Relaxed point defects in Co21Cu6Si4Al23 (P-43m)

Each is one defect in a periodic cell, named by the atoms that it adds and removes. Nearby atoms may have rearranged, and its site needn't be the most stable one. Unless it was free, the lattice is the bulk crystal's, which may come from another functional.

One Co vacancy (Al46Co41Cu12Si8, net moment 25.1 μB), relaxed in r2SCAN:
107
Lattice="8.5587 8.5587 0 8.5587 0 8.5587 -17.1174 -17.1174 -17.1174" pbc="T T T"
Co -14.316 -14.316 -17.087
Co -11.36 -11.36 -17.087
Al -12.838 -12.838 -15.693
Si -15.601 -15.601 -15.601
Si -10.075 -10.075 -15.601
Co -14.316 -17.087 -14.316
Co -14.278 -14.278 -14.278
Co -11.417 -14.259 -14.259
Co -11.398 -11.398 -14.278
Co -8.589 -11.36 -14.316
Cu -8.559 -8.559 -14.318
Al -7.082 -10.035 -12.854
Al -12.838 -15.693 -12.838
Al -12.838 -12.838 -12.838
Al -9.983 -12.838 -12.838
Al -10.036 -10.036 -12.816
Al -7.081 -7.081 -12.816
Co -11.36 -17.087 -11.36
Co -11.398 -14.278 -11.398
Co -8.589 -14.316 -11.36
Co -11.417 -11.417 -11.417
Co -8.526 -11.377 -11.377
Co -5.731 -11.386 -11.386
Cu -8.559 -8.559 -11.358
Co -5.74 -8.591 -11.377
Co -5.7 -5.7 -11.417
Si -10.075 -15.601 -10.075
Al -7.082 -12.854 -10.035
Al -10.036 -12.816 -10.036
Al -10.024 -10.024 -10.024
Si -7.08 -10.038 -10.038
Al -4.263 -10.035 -10.035
Al -7.093 -7.093 -10.024
Al -4.302 -7.081 -10.036
Al -4.279 -4.279 -9.983
Cu -8.559 -14.318 -8.559
Cu -8.559 -11.358 -8.559
Co -5.74 -11.377 -8.591
Co -8.559 -8.559 -8.559
Cu -5.759 -8.559 -8.559
Cu -2.799 -8.559 -8.559
Co -2.801 -5.757 -8.589
Co -5.74 -5.74 -8.526
Co -2.818 -2.818 -8.526
Al -7.081 -12.816 -7.081
Al -7.093 -10.024 -7.093
Al -4.302 -10.036 -7.081
Si -7.08 -7.08 -7.08
Al -4.263 -7.082 -7.082
Al -1.466 -7.093 -7.093
Al -4.279 -4.279 -7.131
Al -1.476 -4.295 -7.082
Si -1.479 -1.479 -7.08
Co -2.801 -8.589 -5.757
Co 0.03 -5.757 -5.757
Cu 0 0 -5.759
Co -5.7 -11.417 -5.7
Co -5.74 -8.526 -5.74
Co -5.731 -5.731 -5.731
Co -2.861 -5.698 -5.698
Co -2.828 -2.828 -5.731
Co -0.032 -2.818 -5.74
Al -4.279 -9.983 -4.279
Al -4.279 -7.131 -4.279
Al -1.476 -7.082 -4.295
Al -4.279 -4.279 -4.279
Al -1.428 -4.279 -4.279
Al 1.424 -4.279 -4.279
Al -1.476 -1.476 -4.263
Al 1.477 -1.477 -4.302
Al 1.476 1.476 -4.263
Co -2.861 -2.861 -2.861
Co 2.861 2.861 -2.861
Co -2.818 -8.526 -2.818
Co -2.828 -5.731 -2.828
Co -0.032 -5.74 -2.818
Co 0.03 -2.801 -2.801
Co 2.84 -2.84 -2.84
Cu 0 0 -2.799
Co 2.801 -0.03 -2.801
Si -1.479 -7.08 -1.479
Al -1.476 -4.263 -1.476
Al 1.477 -4.302 -1.477
Al -1.466 -1.466 -1.466
Si 1.516 -1.516 -1.516
Al 4.302 -1.477 -1.477
Al 1.466 1.466 -1.466
Al 4.263 1.476 -1.476
Al 4.279 4.279 -1.428
Cu 0 -5.759 0
Cu 0 -2.799 0
Co 2.801 -2.801 -0.03
Cu 2.799 0 0
Cu 5.759 0 0
Co 5.74 2.818 -0.032
Al 1.476 -4.263 1.476
Al 1.466 -1.466 1.466
Al 4.263 -1.476 1.476
Al 4.302 1.477 1.477
Al 7.093 1.465 1.465
Al 7.081 4.257 1.477
Co 5.74 -0.032 2.818
Co 8.591 2.818 2.818
Co 2.861 -2.861 2.861
Al 4.279 -1.428 4.279
Al 7.081 1.477 4.257
Al 9.987 4.279 4.279
